Relaxed crystal structures

ZnCrO(PO4) (C2/c), relaxed in r2SCAN+U:
{"group": "C2/c", "cell": {"a": 7.211, "b": 7.954, "c": 7.12, "beta": 118.22}, "sites": [["Zn", "4e", 0, 0.3135, 0.25], ["Cr", "4a", 0, 0, 0], ["P", "4e", 0, 0.6479, 0.25], ["O", "4e", 0, 0.0842, 0.25], ["O", "8f", 0.0272, 0.2445, 0.5864], ["O", "8f", 0.1836, 0.4806, 0.8592]]}

HgCrO(PO4) (C2/c), relaxed in r2SCAN+U:
{"group": "C2/c", "cell": {"a": 6.926, "b": 8.4, "c": 7.241, "beta": 116.65}, "sites": [["Hg", "4e", 0, 0.325, 0.25], ["Cr", "4a", 0, 0, 0], ["P", "4e", 0, 0.6781, 0.25], ["O", "4e", 0, 0.0794, 0.25], ["O", "8f", 0.0806, 0.2174, 0.6245], ["O", "8f", 0.1814, 0.4369, 0.8933]]}

CdCrO(AsO4) (C2/c), relaxed in r2SCAN+U:
{"group": "C2/c", "cell": {"a": 6.751, "b": 8.651, "c": 7.142, "beta": 114.21}, "sites": [["Cd", "4e", 0, 0.3221, 0.25], ["Cr", "4a", 0, 0, 0], ["As", "4e", 0, 0.6765, 0.25], ["O", "4e", 0, 0.0773, 0.25], ["O", "8f", 0.1049, 0.2133, 0.6168], ["O", "8f", 0.1813, 0.4469, 0.9181]]}

CdCrO(PO4) (C2/c), relaxed in r2SCAN+U:
{"group": "C2/c", "cell": {"a": 6.669, "b": 8.426, "c": 7.048, "beta": 114.73}, "sites": [["Cd", "4e", 0, 0.3278, 0.25], ["Cr", "4a", 0, 0, 0], ["P", "4e", 0, 0.6772, 0.25], ["O", "4e", 0, 0.0806, 0.25], ["O", "8f", 0.0969, 0.2185, 0.6285], ["O", "8f", 0.1761, 0.4358, 0.9042]]}

ZnCrO(AsO4) (C2/c), relaxed in r2SCAN+U:
{"group": "C2/c", "cell": {"a": 7.438, "b": 8.136, "c": 7.252, "beta": 119.09}, "sites": [["Zn", "4e", 0, 0.3024, 0.25], ["Cr", "4a", 0, 0, 0], ["As", "4e", 0, 0.6432, 0.25], ["O", "4e", 0, 0.0756, 0.25], ["O", "8f", 0.0035, 0.2435, 0.5577], ["O", "8f", 0.1903, 0.5014, 0.8481]]}

CaCrO(PO4) (C2/c), relaxed in r2SCAN+U:
{"group": "C2/c", "cell": {"a": 6.556, "b": 8.622, "c": 6.942, "beta": 113.75}, "sites": [["Ca", "4e", 0, 0.3284, 0.25], ["Cr", "4a", 0, 0, 0], ["P", "4e", 0, 0.6813, 0.25], ["O", "4e", 0, 0.0785, 0.25], ["O", "8f", 0.1035, 0.2164, 0.6292], ["O", "8f", 0.1741, 0.4265, 0.9106]]}

CdCrO(PO4) (C2/c), relaxed in HSE06:
{"group": "C2/c", "cell": {"a": 6.741, "b": 8.388, "c": 7.083, "beta": 115.08}, "sites": [["Cd", "4e", 0, 0.3256, 0.25], ["Cr", "4a", 0, 0, 0], ["P", "4e", 0, 0.6751, 0.25], ["O", "4e", 0, 0.0787, 0.25], ["O", "8f", 0.0898, 0.2204, 0.625], ["O", "8f", 0.1777, 0.4388, 0.8986]]}

ZnCrO(PO4) (C2/c), relaxed in HSE06:
{"group": "C2/c", "cell": {"a": 7.234, "b": 7.939, "c": 7.126, "beta": 118.3}, "sites": [["Zn", "4e", 0, 0.3134, 0.25], ["Cr", "4a", 0, 0, 0], ["P", "4e", 0, 0.648, 0.25], ["O", "4e", 0, 0.083, 0.25], ["O", "8f", 0.0246, 0.2441, 0.5858], ["O", "8f", 0.1836, 0.4799, 0.8571]]}
